Relaxed structures from a DFT study of Cl on O's site in amorphous In-Zn oxide (In:Zn = 2:1)

They can include metastable forms and reference structures, such as a clean host or a free molecule. Learned potentials proposed many of the starting structures, and made any amorphous part.

A periodic cell (ClIn48O95Zn24, charge +1), relaxed in r2SCAN:
168
Lattice="12.9793 0 0 0 12.9793 0 0 0 12.9793" pbc="T T T"
O 10.443 5.248 0.041
In 7.505 1.618 0.282
Zn 10.357 3.337 0.435
O 0.556 1.869 0.458
In 4.321 7.631 0.511
In 10.292 8.751 0.545
In 12.578 11.026 0.458
O 2.253 6.977 0.591
O 10.942 12.556 0.629
O 4.834 5.611 0.669
O 8.991 10.499 0.719
O 12.043 7.34 0.846
Zn 7.157 9.958 0.808
Zn 7.644 6.789 0.906
O 5.415 1.402 0.994
O 8.509 3.231 1.026
In 2.823 4.892 1.085
O 6.32 8.225 1.074
O 4.012 9.657 1.105
Zn 2.039 0.518 1.298
O 7.757 0.14 1.762
Zn 0.751 7.397 1.8
In 5.674 12.346 1.765
O 9.275 7.421 1.897
O 11.45 9.903 1.876
O 0.805 12.013 1.906
In 2.32 10.47 2.016
In 0.428 3.092 2.077
O 11.358 3.744 2.129
In 10.847 5.91 2.138
O 3.525 12.322 2.165
O 1.061 5.095 2.339
In 9.673 12.063 2.275
O 7.225 5.804 2.604
O 2.245 1.954 2.651
Zn 8.188 4.078 2.701
O 6.495 10.605 2.677
In 4.371 2.107 2.85
O 3.904 4.119 2.788
In 5.242 5.631 2.941
O 3.964 7.301 2.927
In 5.125 9.079 2.914
O 1.159 8.925 3.005
O 9.694 1.127 3.448
O 12.079 7.035 3.507
Zn 12.893 12.683 3.522
O 12.77 1.737 3.613
O 5.517 0.491 3.661
In 11.981 9.259 3.726
In 7.586 0.968 3.888
O 9.544 5.266 3.859
In 8.371 7.149 3.943
O 11.29 11.708 3.864
In 10.942 2.651 3.982
O 7.247 3.051 4.033
O 3.551 10.166 3.993
O 8.514 11.859 4.075
Zn 3.452 12.353 4.107
Zn 2.604 8.199 4.249
In 0.466 5.702 4.346
O 6.478 8.243 4.345
In 7.495 10.162 4.569
O 9.24 8.965 4.684
In 1.551 1.989 4.8
O 1.402 12.814 4.812
O 3.704 2.178 4.945
O 11.944 4.264 4.964
O 5.378 5.107 5.012
O 1.645 4.22 5.284
In 10.051 12.59 5.322
Zn 7.245 4.337 5.448
O 1.42 7.177 5.58
In 3.675 4.164 5.742
O 7.636 6.265 5.83
O 12.014 9.426 5.757
O 10.753 1.54 5.931
In 10.315 5.178 5.91
O 3.908 8.188 5.853
O 8.026 0.689 6.046
In 5.591 6.976 5.996
O 3.658 12.335 6.04
In 4.077 10.263 6.124
O 6.255 10.7 6.185
Zn 4.339 1.2 6.467
O 10.147 7.078 6.733
Zn 0.488 8.627 6.676
In 10.126 9.26 6.66
O 8.71 4.01 6.835
In 1.521 12.126 6.797
O 0.811 2.212 6.877
Zn 0.442 4.226 6.899
O 1.915 10.056 7.008
O 9.812 11.36 7.007
Zn 6.77 12.503 6.96
Zn 2.773 7.111 7.072
In 9.171 2.045 7.236
Zn 12.1 1.375 7.297
O 3.944 5.596 7.29
O 3.611 2.872 7.457
Zn 8.114 7.104 7.518
O 11.667 4.844 7.597
O 12.67 12.576 7.712
O 5.468 0.699 7.894
O 5.99 7.589 7.937
O 8.384 9.023 7.893
In 6.444 9.696 8.248
O 0.05 7.713 8.346
O 4.395 10.369 8.262
In 11.131 6.714 8.543
In 2.073 2.067 8.614
O 6.31 3.645 8.614
O 2.413 12.951 8.594
O 10.92 2.228 8.677
Zn 8.026 4.532 8.737
O 1.131 4.598 8.82
O 6.974 11.652 8.806
O 8.386 1.038 8.904
In 4.293 4.23 8.919
In 9.091 11.822 8.88
O 2.87 7.711 8.979
O 10.623 8.765 9.107
In 2.493 9.79 9.1
O 8.754 6.345 9.241
In 4.365 12.331 9.171
Zn 1.238 6.511 9.367
In 6.492 1.797 9.515
In 12.191 3.727 9.477
O 0.71 10.624 9.805
In 12.772 12.633 9.764
In 4.925 7.518 9.862
O 0.457 1.926 10.026
O 3.413 2.566 10.218
In 8.686 8.559 10.15
In 12.276 9.209 10.219
O 10.645 12.612 10.161
O 8.798 3.63 10.296
O 11.293 5.467 10.28
O 6.545 8.82 10.268
In 9.715 1.707 10.462
O 4.726 5.544 10.455
O 8.61 10.685 10.649
O 5.521 0.297 10.673
O 3.433 11.031 10.666
O 0.463 7.612 11.021
Zn 6.968 11.903 11.117
In 9.194 5.453 11.278
O 6.286 2.718 11.643
O 3.87 8.386 11.563
O 8.383 0.409 11.743
In 1.72 2.319 11.73
O 9.825 7.621 11.71
Zn 1.975 11.733 11.733
O 0.134 12.505 11.81
O 11.024 2.357 11.912
Cl 0.827 4.713 12.002
In 5.784 4.693 12.029
In 11.942 6.424 12.018
O 11.353 10.033 11.984
In 9.832 11.669 12.019
In 4.487 1.615 12.072
Zn 1.884 8.345 12.145
Zn 4.516 10.23 12.118
O 7.41 5.91 12.211
O 2.737 0.485 12.374
Zn 12.027 0.946 12.711
O 6.038 11.261 12.757
O 3.278 3.261 12.869
O 1.487 10.121 12.928

A periodic cell (ClIn48O95Zn24, charge +1), relaxed in HSE06:
168
Lattice="12.9793 0 0 0 12.9793 0 0 0 12.9793" pbc="T T T"
O 10.44 5.248 0.036
In 7.484 1.624 0.28
O 0.55 1.855 0.473
Zn 10.332 3.344 0.452
O 2.296 6.936 0.549
In 4.353 7.607 0.486
In 12.578 11.022 0.48
O 4.861 5.597 0.637
In 10.305 8.755 0.571
O 10.938 12.535 0.639
O 9.009 10.5 0.743
Zn 7.163 9.982 0.812
Zn 7.648 6.797 0.915
O 12.051 7.307 0.857
O 5.399 1.39 0.973
O 8.479 3.228 1.032
In 2.861 4.875 1.058
O 6.326 8.236 1.064
O 3.999 9.618 1.09
Zn 2.05 0.507 1.298
O 7.749 0.16 1.76
Zn 0.794 7.31 1.756
In 5.671 12.365 1.774
O 9.29 7.416 1.909
O 11.5 9.864 1.897
O 0.818 11.987 1.921
In 2.321 10.439 1.992
In 0.442 3.095 2.068
O 11.375 3.755 2.137
In 10.838 5.896 2.136
O 3.528 12.289 2.162
O 1.107 5.081 2.344
In 9.651 12.133 2.287
O 7.214 5.815 2.615
O 2.254 1.938 2.662
O 3.947 4.103 2.734
Zn 8.167 4.076 2.71
O 6.465 10.615 2.671
In 4.366 2.106 2.863
O 3.984 7.287 2.912
In 5.117 9.073 2.887
In 5.242 5.623 2.951
O 1.191 8.857 2.96
O 9.648 1.215 3.449
O 12.083 6.973 3.514
Zn 12.886 12.699 3.519
O 5.528 0.527 3.642
O 12.79 1.771 3.618
In 12.075 9.131 3.682
O 11.231 11.826 3.824
In 7.573 1.008 3.901
O 9.536 5.28 3.87
In 8.358 7.151 3.94
In 10.964 2.66 3.993
O 7.205 3.079 4.047
O 3.538 10.138 3.985
O 8.48 11.893 4.078
Zn 3.369 12.317 4.094
Zn 2.628 8.177 4.243
In 0.484 5.676 4.347
O 6.463 8.255 4.32
In 7.467 10.184 4.542
O 9.169 8.968 4.691
In 1.558 1.999 4.808
O 1.381 12.828 4.833
O 3.695 2.2 4.96
O 11.935 4.274 4.977
O 5.335 5.143 5.03
O 1.654 4.22 5.296
In 10.017 12.607 5.325
Zn 7.234 4.359 5.461
O 1.424 7.172 5.565
O 12 9.398 5.691
In 3.672 4.162 5.796
O 7.628 6.282 5.829
O 10.75 1.532 5.942
In 10.31 5.194 5.913
O 3.913 8.195 5.861
In 5.607 7.015 5.967
O 3.645 12.316 6.013
O 8.034 0.707 6.054
In 4.085 10.264 6.12
O 6.254 10.693 6.176
Zn 4.31 1.179 6.473
In 10.105 9.269 6.599
O 10.151 7.095 6.733
Zn 0.475 8.632 6.662
O 8.716 4.012 6.838
In 1.526 12.131 6.808
O 0.815 2.219 6.885
Zn 0.432 4.227 6.908
O 1.908 10.068 7.009
O 9.836 11.362 7.006
Zn 6.782 12.498 6.957
Zn 2.789 7.11 7.073
In 9.183 2.054 7.242
Zn 12.103 1.377 7.306
O 3.912 5.572 7.341
O 3.614 2.856 7.483
Zn 8.12 7.124 7.526
O 11.65 4.864 7.595
O 12.699 12.592 7.743
O 5.467 0.674 7.886
O 5.985 7.614 7.907
O 8.411 9.041 7.9
In 6.463 9.702 8.243
O 0.052 7.713 8.329
O 4.405 10.377 8.254
In 11.139 6.736 8.536
In 2.064 2.066 8.627
O 6.312 3.622 8.639
O 2.449 12.969 8.563
O 10.923 2.243 8.691
Zn 8.034 4.519 8.755
O 1.099 4.606 8.829
O 7.009 11.649 8.79
O 8.395 1.053 8.906
In 4.302 4.21 8.944
In 9.107 11.807 8.883
O 2.872 7.733 8.983
In 2.491 9.8 9.084
O 8.743 6.348 9.245
O 10.638 8.745 9.16
In 4.365 12.324 9.168
Zn 1.227 6.526 9.372
In 6.487 1.768 9.492
In 12.182 3.75 9.465
In 4.934 7.521 9.836
O 0.703 10.616 9.801
In 12.746 12.622 9.781
O 0.454 1.927 10.03
O 3.395 2.581 10.224
In 8.701 8.564 10.16
O 6.564 8.8 10.235
O 10.632 12.607 10.167
O 8.821 3.645 10.315
O 11.299 5.489 10.273
In 12.277 9.216 10.257
O 4.779 5.552 10.437
In 9.707 1.713 10.47
O 5.509 0.304 10.659
O 8.62 10.689 10.658
O 3.426 11.024 10.652
O 0.455 7.617 11.033
Zn 6.977 11.928 11.138
In 9.212 5.472 11.271
O 6.267 2.724 11.644
O 3.9 8.373 11.554
In 1.692 2.301 11.735
O 9.826 7.637 11.736
Zn 1.969 11.727 11.727
O 8.376 0.412 11.755
O 0.124 12.495 11.811
O 10.98 2.319 11.95
Cl 0.788 4.69 12.018
In 5.84 4.707 12.003
In 11.936 6.423 12.023
O 11.357 10.04 12.011
In 9.829 11.662 12.035
In 4.47 1.632 12.063
Zn 1.911 8.338 12.134
Zn 4.518 10.223 12.112
O 7.444 5.915 12.216
O 2.732 0.485 12.362
Zn 12.019 0.933 12.726
O 6.032 11.264 12.759
O 3.227 3.231 12.869
O 1.481 10.115 12.924

A periodic cell (ClIn48O95Zn24, charge -1), relaxed in r2SCAN:
168
Lattice="12.9793 0 0 0 12.9793 0 0 0 12.9793" pbc="T T T"
O 10.642 5.136 0.091
In 7.353 1.662 0.248
O 0.454 1.882 0.511
Zn 10.322 3.252 0.524
In 10.407 8.665 0.474
In 12.589 11.002 0.503
O 4.821 5.541 0.592
O 2.194 6.953 0.645
In 4.292 7.589 0.557
O 12.115 7.191 0.655
O 10.944 12.521 0.669
Zn 7.227 9.959 0.82
O 9.073 10.491 0.798
Zn 7.724 6.888 0.935
O 5.273 1.457 0.964
O 8.463 3.195 1.021
In 2.737 4.932 1.13
O 6.334 8.234 1.053
O 4.034 9.641 1.093
Zn 2.007 0.557 1.256
In 5.608 12.339 1.673
O 7.656 0.202 1.752
Zn 0.489 7.807 1.826
O 9.364 7.459 1.919
O 11.726 9.604 1.855
O 0.782 12.026 1.929
In 2.364 10.51 2.033
In 10.915 5.88 2.107
In 0.334 2.979 2.225
In 9.544 12.2 2.25
O 3.515 12.316 2.184
O 11.262 3.651 2.262
O 0.947 4.968 2.327
O 7.249 5.84 2.599
O 6.526 10.623 2.646
O 2.184 1.887 2.718
Zn 8.193 4.098 2.666
O 3.838 4.118 2.768
In 4.331 2.097 2.856
In 5.284 5.526 2.871
O 4.077 7.255 2.889
In 5.182 9.073 2.89
O 1.386 8.946 3.027
O 9.611 1.155 3.511
O 12.084 7.097 3.465
O 5.459 0.426 3.647
Zn 12.832 12.599 3.562
O 12.667 1.67 3.75
O 6.952 3.061 3.776
O 9.574 5.322 3.78
O 11.152 11.636 3.808
In 7.488 1.016 3.904
In 8.408 7.155 3.929
In 11.435 9.336 3.856
O 3.728 10.226 4.01
O 8.436 11.903 4.082
Zn 3.714 12.334 4.121
In 10.866 2.658 4.17
Zn 2.671 8.147 4.213
In 0.476 5.725 4.286
O 6.567 8.261 4.347
O 9.351 9.016 4.637
In 7.495 10.181 4.564
In 1.527 1.887 4.862
O 3.697 2.168 4.946
O 1.241 12.756 4.908
O 11.959 4.327 5.039
O 5.365 5.097 4.966
O 1.609 4.172 5.216
Zn 7.183 4.267 5.324
In 9.962 12.607 5.333
O 1.435 7.145 5.573
In 3.62 4.18 5.693
O 7.676 6.22 5.827
O 3.93 8.17 5.789
O 11.978 9.454 5.832
In 10.249 5.265 5.864
O 10.717 1.452 6.032
In 5.621 6.956 5.961
O 7.933 0.728 6.054
O 8.873 3.713 6.086
In 4.032 10.262 6.134
O 3.592 12.359 6.055
O 6.233 10.703 6.166
Zn 4.23 1.234 6.535
O 10.132 7.144 6.75
Zn 0.479 8.591 6.659
Zn 0.268 4.141 6.775
O 0.768 2.149 6.933
In 10.174 9.313 6.87
In 1.485 12.14 6.861
Zn 2.801 7.1 7.03
O 1.892 10.05 7.009
O 9.766 11.403 7.043
Zn 6.704 12.516 6.957
O 4.035 5.617 7.233
In 9.065 2.108 7.291
Zn 12.061 1.307 7.396
O 3.541 2.939 7.425
Zn 8.108 7.103 7.529
O 11.432 4.827 7.618
O 12.611 12.499 7.796
O 5.369 0.644 7.906
O 6.017 7.639 7.873
O 8.363 9.041 7.921
In 6.41 9.744 8.225
O 4.364 10.433 8.248
O 6.496 3.504 8.347
O 0.057 7.636 8.342
O 0.989 4.526 8.616
In 11.094 6.694 8.583
O 2.313 0.062 8.671
O 10.824 2.21 8.717
In 2.063 2.24 8.754
In 4.505 4.25 8.819
O 6.99 11.679 8.765
O 2.958 7.75 8.88
In 9.06 11.927 8.923
O 8.301 1.105 8.971
O 10.635 8.77 9.142
In 2.476 9.76 9.095
In 4.245 12.36 9.246
Zn 7.61 4.779 9.283
Zn 1.292 6.443 9.326
O 8.767 6.412 9.28
In 12.082 3.756 9.39
In 6.285 1.771 9.514
In 4.95 7.476 9.824
O 0.653 10.463 9.816
In 12.753 12.439 9.816
O 3.892 2.486 9.999
O 5.773 5.522 10.066
O 0.477 2.182 10.163
In 8.61 8.609 10.15
O 6.468 8.887 10.238
O 10.624 12.626 10.218
In 12.294 8.992 10.346
O 11.429 5.528 10.377
In 9.617 1.783 10.53
O 8.81 3.772 10.457
O 5.47 0.242 10.734
Cl 2.948 5.391 10.713
O 8.568 10.731 10.675
O 3.397 10.949 10.674
O 0.558 7.45 11.056
Zn 6.942 11.942 11.138
In 9.441 5.588 11.394
O 3.922 8.307 11.572
O 6.187 2.722 11.656
O 8.358 0.423 11.799
O 9.578 7.731 11.765
Zn 2.023 11.706 11.827
O 0.137 12.437 11.829
In 1.004 3.224 11.948
In 4.203 1.74 12.024
O 10.99 2.305 11.972
In 5.978 4.741 12.029
O 11.372 10.019 11.998
In 9.824 11.654 12.047
Zn 4.567 10.159 12.087
In 12.638 5.752 12.211
Zn 1.915 8.297 12.158
O 7.623 5.823 12.381
O 2.821 0.312 12.506
Zn 12.035 0.877 12.671
O 6.064 11.215 12.768
O 2.893 3.279 12.855
O 1.483 10.066 12.959

A periodic cell (ClIn48O95Zn24, charge -1), relaxed in HSE06:
168
Lattice="12.9793 0 0 0 12.9793 0 0 0 12.9793" pbc="T T T"
O 10.632 5.15 0.093
In 7.348 1.676 0.242
O 0.463 1.891 0.485
Zn 10.309 3.267 0.522
In 4.323 7.571 0.524
In 10.395 8.657 0.474
In 12.591 10.995 0.504
O 4.868 5.538 0.586
O 2.276 6.913 0.605
O 12.095 7.201 0.648
O 10.949 12.5 0.668
Zn 7.227 9.969 0.813
O 9.085 10.49 0.809
Zn 7.716 6.869 0.939
O 5.276 1.445 0.955
O 8.458 3.178 1.046
O 6.346 8.236 1.039
In 2.776 4.934 1.115
O 4.04 9.615 1.072
Zn 2.01 0.541 1.244
In 5.624 12.352 1.647
O 7.665 0.221 1.75
O 9.366 7.451 1.928
Zn 0.307 7.931 1.928
O 11.74 9.577 1.885
O 0.787 12.006 1.927
In 2.388 10.503 2.005
In 10.898 5.873 2.114
In 0.366 2.978 2.192
In 9.539 12.235 2.244
O 3.544 12.292 2.171
O 11.286 3.664 2.253
O 1.005 4.932 2.337
O 7.247 5.836 2.613
O 6.514 10.637 2.629
O 2.189 1.857 2.715
O 3.894 4.087 2.715
Zn 8.193 4.096 2.685
In 4.299 2.073 2.846
In 5.288 5.524 2.881
O 4.105 7.247 2.889
In 5.19 9.066 2.856
O 1.438 8.96 3.009
O 9.628 1.16 3.513
O 12.089 7.059 3.451
O 5.483 0.456 3.625
Zn 12.844 12.594 3.558
O 12.699 1.678 3.708
O 9.569 5.325 3.815
O 11.133 11.657 3.813
In 7.507 1.028 3.903
O 7.047 3.068 3.872
In 8.395 7.153 3.933
In 11.329 9.42 3.88
O 3.78 10.217 4.005
In 10.922 2.641 4.13
O 8.438 11.909 4.074
Zn 3.83 12.29 4.098
Zn 2.687 8.114 4.191
In 0.48 5.696 4.264
O 6.566 8.282 4.318
In 7.471 10.197 4.538
O 9.319 9.029 4.63
In 1.523 1.887 4.87
O 3.678 2.168 4.948
O 11.949 4.313 5.03
O 5.337 5.103 4.973
O 1.144 12.797 4.985
O 1.619 4.168 5.213
In 9.939 12.622 5.346
Zn 7.181 4.295 5.39
O 1.429 7.129 5.551
In 3.62 4.162 5.724
O 7.638 6.269 5.805
O 3.921 8.169 5.786
O 11.939 9.435 5.827
In 10.257 5.243 5.882
In 5.61 6.973 5.938
O 10.715 1.475 6.02
O 3.578 12.338 6.011
O 7.969 0.726 6.053
In 4.027 10.253 6.127
O 6.235 10.704 6.15
O 8.793 3.848 6.363
Zn 4.18 1.211 6.551
Zn 0.463 8.575 6.636
Zn 0.299 4.159 6.782
O 10.12 7.134 6.751
O 0.767 2.172 6.948
In 10.168 9.308 6.9
In 1.489 12.129 6.875
Zn 6.713 12.517 6.946
Zn 2.804 7.086 7.022
O 1.885 10.049 7.012
O 9.788 11.41 7.057
O 4.024 5.598 7.247
In 9.09 2.107 7.302
Zn 12.068 1.313 7.397
O 3.533 2.929 7.443
Zn 8.103 7.106 7.523
O 11.462 4.843 7.61
O 6.002 7.652 7.847
O 12.635 12.518 7.83
O 5.375 0.632 7.888
O 8.366 9.047 7.927
In 6.412 9.741 8.207
O 4.366 10.428 8.229
O 0.037 7.643 8.34
O 6.442 3.503 8.396
O 2.376 0.076 8.612
O 0.992 4.569 8.612
In 11.089 6.69 8.576
O 10.837 2.221 8.732
O 6.995 11.667 8.744
In 2.063 2.221 8.765
In 4.478 4.252 8.846
O 2.956 7.755 8.874
In 9.042 11.925 8.926
O 8.304 1.11 8.973
In 2.476 9.754 9.082
O 10.631 8.759 9.156
In 4.264 12.344 9.225
Zn 7.612 4.764 9.279
O 8.757 6.414 9.278
Zn 1.28 6.456 9.334
In 12.103 3.779 9.375
In 6.268 1.761 9.499
In 4.953 7.481 9.806
O 0.636 10.419 9.805
In 12.668 12.329 9.823
O 3.877 2.481 10.009
O 5.757 5.539 10.074
In 8.602 8.608 10.147
O 0.502 2.268 10.174
O 6.476 8.879 10.204
O 10.594 12.598 10.222
O 11.424 5.531 10.373
In 12.285 8.958 10.358
In 9.607 1.799 10.528
O 8.812 3.778 10.467
O 3.386 10.948 10.645
O 5.469 0.24 10.707
Cl 2.946 5.381 10.707
O 8.563 10.732 10.68
O 0.547 7.447 11.07
Zn 6.947 11.964 11.152
In 9.443 5.597 11.386
O 3.945 8.303 11.552
O 6.175 2.724 11.666
O 8.355 0.428 11.807
O 9.552 7.743 11.769
Zn 2.021 11.712 11.808
O 0.127 12.421 11.807
In 4.196 1.745 12.02
O 10.949 2.27 11.993
In 1.017 3.27 11.953
In 5.994 4.742 12.015
O 11.375 10.009 12.013
Zn 4.559 10.153 12.074
In 9.813 11.644 12.056
In 12.63 5.758 12.225
Zn 1.914 8.271 12.196
O 7.643 5.792 12.39
O 2.843 0.298 12.505
Zn 12.045 0.873 12.659
O 6.058 11.219 12.762
O 2.896 3.281 12.85
O 1.479 10.071 12.957
